Relaxed structures: Pna21 ZnGeN2(010) on F-43m GaP(100)

1 cell of ZnGeN2(010) on 2 of GaP(100), with [100] along [001]; the film is strained by +4.9% and −0.1% in the plane and −1.1% along its normal. The learned potential PET-MAD placed the film on the substrate, for up to three pairs of terminations. DFT then relaxed up to 6 Å on each side of the interface, with the rest of the substrate held and the rest of the film rigid, and the same atoms of each slab alone.

The interface (14 Ga, 12 Ge, 24 N, 14 P and 12 Zn atoms), relaxed in r2SCAN+rVV10:
76
Lattice="3.8427 3.8427 0 -3.8427 3.8427 0 0 0 50.4" pbc="T T F"
Ga 1.922 1.923 7.095
P -1.916 3.591 7.225
P 1.925 4.096 7.225
Ga -3.838 3.842 8.672
Ga 0.003 3.841 8.673
P 0.007 1.92 10.057
P -0.002 5.763 10.056
Ga -1.92 1.922 11.404
Ga -1.917 5.763 11.412
P -1.921 3.843 12.765
P 1.921 3.843 12.765
Ga 0 0 14.124
Ga 0 3.843 14.124
P 0 1.921 15.482
P 0 5.764 15.482
Ga -1.921 1.921 16.841
Ga 1.921 1.921 16.841
P -1.921 3.843 18.199
P 1.921 3.843 18.199
Ga -0.001 0.038 19.556
Ga -0.001 3.816 19.555
P -0.007 5.771 20.854
P -0.037 1.929 20.964
Ga -1.872 5.785 22.236
Ga 1.808 5.687 22.312
P -1.834 3.873 23.611
P 2.197 3.817 23.652
Ga 0.176 3.138 24.41
N -0.057 1.804 25.716
Ge -2.751 4.172 25.773
Zn 1.896 4.989 25.908
N 0.427 6.324 25.958
N -1.543 4.438 27.21
Zn -0.085 2.941 27.401
Ge -0.716 6.107 27.361
N 1.836 3.677 27.459
Zn -2.681 4.145 28.935
N 0.386 6.078 28.889
N -0.374 1.768 29.043
Ge 1.787 4.791 28.962
N 1.542 3.679 30.447
Ge -0.136 2.862 30.545
Zn -0.767 6.079 30.539
N -1.525 4.165 30.623
N -0.115 1.733 32.025
Ge -2.646 4.189 32.115
Zn 1.815 4.807 32.122
N 0.373 6.356 32.211
N -1.548 4.434 33.614
Zn -0.106 2.885 33.703
Ge -0.724 6.109 33.711
N 1.807 3.653 33.799
N 0.397 6.087 35.203
Zn -2.681 4.159 35.298
Ge 1.783 4.777 35.29
N -0.383 1.758 35.387
N 1.538 3.68 36.79
Ge -0.138 2.856 36.886
Zn -0.76 6.081 36.88
N -1.525 4.165 36.975
N -0.115 1.733 38.377
Ge -2.646 4.189 38.468
Zn 1.815 4.807 38.475
N 0.373 6.356 38.564
Zn -0.104 2.909 40.009
N -1.562 4.431 39.975
Ge -0.731 6.11 40.048
N 1.81 3.668 40.147
N 0.38 6.085 41.561
Zn -2.728 4.129 41.725
Ge 1.778 4.789 41.659
N -0.381 1.729 41.778
Ge -0.182 3.141 42.941
Zn -1.05 6.003 43.029
N 1.546 3.64 43.105
N -1.531 4.172 43.317

The strained slab of Pna21 ZnGeN2(010) alone (12 Ge, 24 N and 12 Zn atoms), relaxed in r2SCAN+rVV10:
48
Lattice="3.8427 3.8427 0 -3.8427 3.8427 0 0 0 30.72" pbc="T T F"
N -0.135 1.745 6.552
Zn 1.878 5.085 6.825
N 0.409 6.355 6.768
Ge -2.93 4.242 6.909
Zn -0.085 2.942 8.131
N -1.526 4.438 8.095
Ge -0.741 6.121 8.206
N 1.802 3.667 8.312
N 0.379 6.088 9.725
Zn -2.703 4.155 9.843
Ge 1.778 4.788 9.813
N -0.386 1.771 9.891
N 1.534 3.684 11.306
Ge -0.141 2.859 11.389
Zn -0.769 6.086 11.39
N -1.526 4.172 11.482
N -0.117 1.739 12.883
Ge -2.648 4.195 12.974
Zn 1.813 4.813 12.981
N 0.371 6.362 13.07
N -1.55 4.44 14.473
Zn -0.108 2.892 14.562
Ge -0.726 6.116 14.57
N 1.805 3.659 14.658
Ge 1.781 4.784 16.148
N 0.395 6.093 16.062
N -0.385 1.765 16.246
Zn -2.683 4.166 16.157
N 1.536 3.687 17.648
Ge -0.14 2.862 17.745
Zn -0.762 6.087 17.739
N -1.526 4.172 17.834
N -0.117 1.739 19.236
Ge -2.648 4.195 19.326
Zn 1.813 4.813 19.334
N 0.371 6.362 19.423
N -1.564 4.438 20.833
Zn -0.106 2.915 20.868
Ge -0.733 6.117 20.907
N 1.808 3.674 21.006
N 0.379 6.091 22.419
Ge 1.776 4.796 22.518
N -0.383 1.736 22.637
Zn -2.73 4.136 22.583
Ge -0.184 3.147 23.799
Zn -1.052 6.009 23.887
N 1.544 3.646 23.963
N -1.533 4.178 24.176

The interface (14 Ga, 12 Ge, 24 N, 14 P and 12 Zn atoms), relaxed in r2SCAN+rVV10:
76
Lattice="3.8427 3.8427 0 -3.8427 3.8427 0 0 0 50.4" pbc="T T F"
Ga 1.922 1.923 7.046
P -1.916 3.591 7.177
P 1.925 4.096 7.176
Ga -3.838 3.842 8.623
Ga 0.003 3.841 8.624
P 0.007 1.92 10.008
P -0.002 5.763 10.007
Ga -1.92 1.922 11.355
Ga -1.917 5.763 11.363
P -1.921 3.843 12.716
P 1.921 3.843 12.716
Ga 0 0 14.075
Ga 0 3.843 14.075
P 0 1.921 15.433
P 0 5.764 15.433
Ga -1.921 1.921 16.792
Ga 1.921 1.921 16.792
P -1.921 3.843 18.151
P 1.921 3.843 18.151
Ga 0.008 0.045 19.509
Ga -0.007 3.812 19.506
P 0.018 5.771 20.795
P 0.002 1.934 20.926
Ga -1.815 5.719 22.208
Ga 1.838 5.708 22.243
P -2.082 3.847 23.517
P 1.976 3.818 23.665
Ga -0.094 3.179 24.365
N -0.15 1.868 25.735
Zn -2.666 4.149 25.795
Ge 2.05 4.888 25.886
N 0.627 6.031 25.955
N 2.037 3.639 27.259
Zn 0.101 2.945 27.427
N -1.412 4.413 27.445
Ge -0.536 6.06 27.361
N 0.527 6.334 28.897
Ge -2.489 4.167 28.963
Zn 1.989 4.813 28.96
N 0.058 1.727 29.053
N -1.358 4.153 30.449
Ge 0.026 2.848 30.543
N 1.703 3.668 30.633
Zn -0.605 6.067 30.557
N -0.219 1.748 32.035
Zn -2.517 4.149 32.126
Ge 1.947 4.766 32.132
N 0.561 6.076 32.221
N 1.97 3.643 33.623
Zn 0.058 2.874 33.721
Ge -0.561 6.099 33.714
N -1.385 4.423 33.81
N 0.537 6.344 35.212
Ge -2.482 4.177 35.31
Zn 1.98 4.796 35.301
N 0.05 1.72 35.398
N -1.36 4.154 36.802
Ge 0.026 2.845 36.888
Zn -0.595 6.07 36.897
N 1.703 3.668 36.986
N -0.219 1.748 38.388
Zn -2.517 4.149 38.479
Ge 1.947 4.766 38.484
N 0.561 6.076 38.574
Zn 0.057 2.891 40.026
N 1.971 3.653 39.982
N -1.392 4.432 40.15
Ge -0.561 6.11 40.056
N 0.538 6.352 41.576
Ge -2.472 4.167 41.675
Zn 1.998 4.84 41.721
N 0.041 1.699 41.773
Ge 0.168 3.126 42.933
N -1.279 4.184 43.093
Zn -0.824 6.107 43.077
N 1.775 3.681 43.365

The strained slab of Pna21 ZnGeN2(010) alone (12 Ge, 24 N and 12 Zn atoms), relaxed in r2SCAN+rVV10:
48
Lattice="3.8427 3.8427 0 -3.8427 3.8427 0 0 0 30.72" pbc="T T F"
N -0.141 1.771 6.507
Zn -2.732 4.196 6.794
N 0.651 6.113 6.79
Ge 2.094 5.048 6.928
Zn 0.079 2.926 8.147
N 1.967 3.623 8.107
Ge -0.546 6.093 8.2
N -1.373 4.43 8.303
N 0.532 6.355 9.732
Ge -2.479 4.189 9.817
Zn 1.983 4.814 9.832
N 0.055 1.731 9.889
N -1.352 4.161 11.301
Ge 0.028 2.847 11.378
Zn -0.596 6.076 11.4
N 1.705 3.673 11.48
N -0.217 1.752 12.883
Zn -2.515 4.152 12.973
Ge 1.95 4.77 12.979
N 0.563 6.08 13.069
N 1.972 3.647 14.471
Zn 0.06 2.878 14.568
Ge -0.559 6.103 14.561
N -1.382 4.427 14.657
Zn 1.982 4.8 16.149
N 0.54 6.348 16.06
N 0.052 1.724 16.245
Ge -2.479 4.181 16.157
N -1.358 4.158 17.649
Ge 0.028 2.849 17.736
Zn -0.593 6.074 17.744
N 1.705 3.673 17.833
N -0.217 1.752 19.236
Zn -2.515 4.152 19.326
Ge 1.95 4.77 19.332
N 0.563 6.08 19.422
N 1.973 3.657 20.829
Zn 0.06 2.895 20.874
Ge -0.559 6.114 20.904
N -1.39 4.436 20.997
N 0.54 6.356 22.424
Ge -2.47 4.171 22.523
N 0.043 1.703 22.621
Zn 2.001 4.844 22.569
Ge 0.17 3.13 23.781
N -1.277 4.188 23.941
Zn -0.822 6.111 23.924
N 1.777 3.685 24.212

The interface (14 Ga, 12 Ge, 24 N, 14 P and 12 Zn atoms), relaxed in r2SCAN+rVV10:
76
Lattice="3.8427 3.8427 0 -3.8427 3.8427 0 0 0 51.2" pbc="T T F"
P -1.919 3.831 6.824
Ga -3.376 3.841 8.516
Ga -0.467 3.842 8.521
P 0.002 1.92 9.798
P 0 5.765 9.798
Ga 1.923 1.947 11.179
Ga 1.922 5.737 11.177
P -1.922 3.842 12.521
P 1.921 3.842 12.548
Ga 0 0 13.887
Ga 0 3.843 13.887
P 0 1.921 15.246
P 0 5.764 15.246
Ga -1.921 1.921 16.604
Ga 1.921 1.921 16.604
P -1.921 3.843 17.963
P 1.921 3.843 17.963
Ga 0 0 19.321
Ga 0 3.843 19.321
P 0.031 1.933 20.651
P -0.015 5.751 20.708
Ga 1.975 5.686 21.986
Ga 1.884 2.011 22.093
P -2 3.791 23.224
P 2.011 3.917 23.56
Ga -0.174 4.005 24.57
Ga -3.555 3.74 24.972
P 0.163 2.075 25.704
N 0.525 6.528 26.644
Ge -0.909 5.341 26.671
N 1.336 2.617 26.896
Zn 2.119 5.376 26.86
N -0.96 4.322 28.271
Zn -2.989 3.662 28.38
Ge 0.295 2.927 28.461
N -0.605 1.29 28.578
N 1.392 3.191 29.928
Ge 2.165 4.893 30.047
Zn -1.013 5.494 29.955
N 0.873 6.291 30.074
N -0.534 1.022 31.516
Zn 0.22 2.927 31.602
Ge -2.995 3.556 31.576
N -1.315 4.374 31.669
N 0.607 6.296 33.071
Zn 2.151 4.854 33.162
Ge -1.07 5.472 33.167
N 1.386 2.938 33.257
Ge 0.265 2.962 34.749
N -1.047 4.349 34.659
N -0.559 1.286 34.845
Zn -2.959 3.58 34.756
N 1.363 3.207 36.248
Ge 2.187 4.883 36.346
Zn -1.038 5.501 36.337
N 0.875 6.269 36.433
N -0.534 1.017 37.838
Zn 0.23 2.933 37.932
Ge -2.992 3.55 37.924
N -1.315 4.374 38.022
N 0.607 6.296 39.424
Zn 2.151 4.854 39.514
Ge -1.07 5.472 39.52
N 1.386 2.938 39.61
N -1.046 4.358 41.017
Ge 0.264 2.973 41.092
Zn -2.96 3.597 41.062
N -0.567 1.295 41.185
N 1.364 3.215 42.612
Ge 2.196 4.872 42.711
Zn -1.019 5.546 42.757
N 0.867 6.247 42.809
Ge -2.849 3.832 43.969
N -0.453 1.046 44.129
Zn 0.001 2.97 44.113
N -1.242 4.387 44.401
